Relaxed structures from a DFT study of GaCl3 adsorbed on bare Ge(100), with buckled dimers (p(2×2))

They can include metastable forms and reference structures, such as a clean host or a free molecule. Learned potentials proposed many of the starting structures, and made any amorphous part.

A slab (Cl3GaGe56H16), relaxed in r2SCAN+rVV10 with the first 32 atoms held:
76
Lattice="11.3135 0 0 0 11.3135 0 0 0 31" pbc="T T F"
H 3.683 0.842 5.007
H 9.322 0.855 5
H 4.815 1.974 5.007
H 10.459 1.992 5
H 0.855 3.665 5
H 6.498 3.683 5.007
H 1.992 4.802 5
H 7.63 4.815 5.007
H 3.665 6.511 5
H 9.34 6.498 5.007
H 4.802 7.649 5
H 10.472 7.63 5.007
H 0.842 9.34 5.007
H 6.511 9.322 5
H 1.974 10.472 5.007
H 7.649 10.459 5
Ge 2.828 0 5.938
Ge 8.485 0 5.938
Ge 0 2.828 5.938
Ge 5.657 2.828 5.938
Ge 2.828 5.657 5.938
Ge 8.485 5.657 5.938
Ge 0 8.485 5.938
Ge 5.657 8.485 5.938
Ge 1.414 1.414 7.353
Ge 7.071 1.414 7.353
Ge 4.243 4.243 7.353
Ge 9.899 4.243 7.353
Ge 1.414 7.071 7.353
Ge 7.071 7.071 7.353
Ge 4.243 9.899 7.353
Ge 9.899 9.899 7.353
Ge 8.448 8.528 8.748
Ge 8.515 2.796 8.759
Ge 2.799 2.868 8.756
Ge 0.021 5.645 8.755
Ge 5.622 5.675 8.759
Ge 2.863 8.443 8.771
Ge 0.001 11.306 8.772
Ge 5.665 11.308 8.758
Ge 4.231 1.438 10.093
Ge 7.066 4.237 10.069
Ge 9.906 7.111 10.056
Ge 1.433 9.858 10.129
Ge 9.917 1.398 10.241
Ge 7.041 9.907 10.24
Ge 1.428 4.27 10.252
Ge 4.234 7.045 10.286
Ge 8.46 5.711 11.375
Ge 2.834 0.014 11.491
Ge 5.639 2.857 11.482
Ge 0.015 8.437 11.526
Ge 0.042 2.812 11.668
Ge 5.651 8.482 11.709
Ge 8.515 11.27 11.678
Ge 2.807 5.652 11.789
Ge 9.831 4.332 12.839
Ge 7.006 1.41 12.986
Ge 7.264 7.128 12.993
Ge 1.554 1.44 13.084
Ge 4.205 4.063 13.108
Ge 9.851 9.723 13.065
Ge 4.065 9.824 13.075
Ge 1.381 7.175 13.171
Ge 0.674 10.602 13.839
Ge 4.867 0.652 13.904
Ge 6.257 5.127 14
Ge 8 3.345 14.086
Ge 10.545 6.302 14.127
Ge 3.228 2.396 14.731
Ge 8.82 8.107 14.709
Ge 2.358 8.925 14.698
Ga 8.444 3.927 16.378
Cl 10.415 5.254 16.368
Cl 6.539 5.459 16.367
Cl 8.468 3.096 18.338

A slab (Cl3GaGe56H16), relaxed in r2SCAN+rVV10 with the first 32 atoms held:
76
Lattice="11.3135 0 0 0 11.3135 0 0 0 31" pbc="T T F"
H 3.683 0.842 5.007
H 9.322 0.855 5
H 4.815 1.974 5.007
H 10.459 1.992 5
H 0.855 3.665 5
H 6.498 3.683 5.007
H 1.992 4.802 5
H 7.63 4.815 5.007
H 3.665 6.511 5
H 9.34 6.498 5.007
H 4.802 7.649 5
H 10.472 7.63 5.007
H 0.842 9.34 5.007
H 6.511 9.322 5
H 1.974 10.472 5.007
H 7.649 10.459 5
Ge 2.828 0 5.938
Ge 8.485 0 5.938
Ge 0 2.828 5.938
Ge 5.657 2.828 5.938
Ge 2.828 5.657 5.938
Ge 8.485 5.657 5.938
Ge 0 8.485 5.938
Ge 5.657 8.485 5.938
Ge 1.414 1.414 7.353
Ge 7.071 1.414 7.353
Ge 4.243 4.243 7.353
Ge 9.899 4.243 7.353
Ge 1.414 7.071 7.353
Ge 7.071 7.071 7.353
Ge 4.243 9.899 7.353
Ge 9.899 9.899 7.353
Ge 8.531 2.786 8.757
Ge 2.778 2.87 8.752
Ge 0.006 5.642 8.762
Ge 5.638 5.692 8.751
Ge 2.87 8.448 8.769
Ge 8.443 8.515 8.761
Ge 0.009 11.309 8.767
Ge 5.664 11.303 8.761
Ge 7.077 4.24 10.043
Ge 4.182 1.411 10.071
Ge 9.873 7.076 10.095
Ge 1.447 9.873 10.12
Ge 9.937 1.394 10.248
Ge 1.401 4.268 10.26
Ge 4.267 7.069 10.277
Ge 7.05 9.903 10.253
Ge 5.624 2.855 11.37
Ge 8.478 5.614 11.478
Ge 11.294 8.472 11.484
Ge 2.859 11.283 11.528
Ge 0.053 2.789 11.715
Ge 2.83 5.667 11.722
Ge 8.518 11.284 11.673
Ge 5.652 8.508 11.754
Ge 7.01 1.515 12.824
Ge 4.191 4.057 13.027
Ge 9.871 4.252 13.037
Ge 1.62 1.452 13.096
Ge 7.267 7.138 13.062
Ge 1.482 7.253 13.081
Ge 9.896 9.763 13.062
Ge 4.133 9.914 13.141
Ge 6.251 5.068 13.827
Ge 10.658 6.415 13.888
Ge 0.699 10.658 13.889
Ge 5.104 0.68 14.11
Ge 7.95 3.285 14.232
Ge 3.296 2.422 14.741
Ge 8.936 8.093 14.703
Ge 2.404 8.948 14.726
Cl 6.282 0.366 16.149
Cl 9.859 0.636 16.086
Ga 8.122 1.978 16.273
Cl 7.849 2.745 18.25

A slab (Cl3GaGe56H16), relaxed in r2SCAN+rVV10 with the first 32 atoms held:
76
Lattice="11.3135 0 0 0 11.3135 0 0 0 31" pbc="T T F"
H 3.683 0.842 5.007
H 9.322 0.855 5
H 4.815 1.974 5.007
H 10.459 1.992 5
H 0.855 3.665 5
H 6.498 3.683 5.007
H 1.992 4.802 5
H 7.63 4.815 5.007
H 3.665 6.511 5
H 9.34 6.498 5.007
H 4.802 7.649 5
H 10.472 7.63 5.007
H 0.842 9.34 5.007
H 6.511 9.322 5
H 1.974 10.472 5.007
H 7.649 10.459 5
Ge 2.828 0 5.938
Ge 8.485 0 5.938
Ge 0 2.828 5.938
Ge 5.657 2.828 5.938
Ge 2.828 5.657 5.938
Ge 8.485 5.657 5.938
Ge 0 8.485 5.938
Ge 5.657 8.485 5.938
Ge 1.414 1.414 7.353
Ge 7.071 1.414 7.353
Ge 4.243 4.243 7.353
Ge 9.899 4.243 7.353
Ge 1.414 7.071 7.353
Ge 7.071 7.071 7.353
Ge 4.243 9.899 7.353
Ge 9.899 9.899 7.353
Ge 2.785 2.865 8.747
Ge 8.518 2.797 8.759
Ge 0.005 5.648 8.758
Ge 5.639 5.691 8.759
Ge 2.871 8.449 8.771
Ge 8.445 8.513 8.757
Ge 0.007 11.311 8.772
Ge 5.668 11.291 8.755
Ge 4.202 1.407 10.056
Ge 7.076 4.247 10.069
Ge 9.876 7.082 10.094
Ge 1.456 9.88 10.129
Ge 9.915 1.394 10.241
Ge 1.406 4.271 10.24
Ge 4.268 7.078 10.286
Ge 7.043 9.884 10.253
Ge 5.603 2.852 11.375
Ge 8.457 5.673 11.483
Ge 11.3 8.479 11.492
Ge 2.877 11.297 11.526
Ge 0.044 2.796 11.677
Ge 2.832 5.66 11.71
Ge 8.501 11.268 11.668
Ge 5.662 8.503 11.789
Ge 6.98 1.478 12.838
Ge 4.185 4.046 12.995
Ge 9.903 4.302 12.987
Ge 1.591 1.46 13.065
Ge 7.25 7.104 13.11
Ge 1.488 7.245 13.074
Ge 9.872 9.756 13.085
Ge 4.138 9.929 13.17
Ge 0.711 10.637 13.839
Ge 10.66 6.442 13.904
Ge 6.188 5.052 14.002
Ge 5.013 0.762 14.127
Ge 7.969 3.307 14.087
Ge 3.208 2.487 14.709
Ge 8.918 8.081 14.732
Ge 2.388 8.953 14.698
Cl 6.061 0.886 16.363
Ga 7.387 2.86 16.381
Cl 5.855 4.762 16.373
Cl 8.214 2.83 18.343

A slab (Cl3GaGe56H16), relaxed in r2SCAN+rVV10 with the first 32 atoms held:
76
Lattice="11.3135 0 0 0 11.3135 0 0 0 31" pbc="T T F"
H 3.683 0.842 5.007
H 9.322 0.855 5
H 4.815 1.974 5.007
H 10.459 1.992 5
H 0.855 3.665 5
H 6.498 3.683 5.007
H 1.992 4.802 5
H 7.63 4.815 5.007
H 3.665 6.511 5
H 9.34 6.498 5.007
H 4.802 7.649 5
H 10.472 7.63 5.007
H 0.842 9.34 5.007
H 6.511 9.322 5
H 1.974 10.472 5.007
H 7.649 10.459 5
Ge 2.828 0 5.938
Ge 8.485 0 5.938
Ge 0 2.828 5.938
Ge 5.657 2.828 5.938
Ge 2.828 5.657 5.938
Ge 8.485 5.657 5.938
Ge 0 8.485 5.938
Ge 5.657 8.485 5.938
Ge 1.414 1.414 7.353
Ge 7.071 1.414 7.353
Ge 4.243 4.243 7.353
Ge 9.899 4.243 7.353
Ge 1.414 7.071 7.353
Ge 7.071 7.071 7.353
Ge 4.243 9.899 7.353
Ge 9.899 9.899 7.353
Ge 11.303 0.001 8.76
Ge 8.523 2.795 8.753
Ge 2.794 2.865 8.767
Ge 0.02 5.638 8.763
Ge 5.643 5.681 8.756
Ge 2.851 8.452 8.762
Ge 8.448 8.519 8.759
Ge 5.667 11.31 8.759
Ge 4.222 1.421 10.098
Ge 7.079 4.23 10.075
Ge 9.901 7.093 10.083
Ge 1.44 9.898 10.111
Ge 9.924 1.408 10.234
Ge 4.247 7.061 10.248
Ge 7.045 9.903 10.246
Ge 1.399 4.252 10.271
Ge 2.838 0.001 11.493
Ge 5.655 2.852 11.467
Ge 8.5 5.656 11.452
Ge 11.286 8.501 11.494
Ge 8.462 0.029 11.659
Ge 0.036 2.777 11.721
Ge 2.838 5.658 11.719
Ge 5.59 8.53 11.707
Ge 7.035 1.546 13.003
Ge 9.757 4.162 13.019
Ge 7.058 6.995 12.976
Ge 9.963 9.924 13.026
Ge 1.589 1.394 13.061
Ge 4.14 4.033 13.081
Ge 1.514 7.279 13.065
Ge 4.071 9.918 13.087
Ge 10.803 6.196 13.84
Ge 6.286 4.859 13.878
Ge 5.027 0.624 14.147
Ge 9.006 7.944 14.12
Ge 0.661 10.739 14.227
Ge 8.063 3.211 14.624
Ge 3.213 2.376 14.733
Ge 2.431 8.924 14.746
Ga 8.37 0.259 15.36
Cl 5.829 0.006 16.219
Cl 11.274 0.183 16.223
Cl 8.619 8.345 16.252
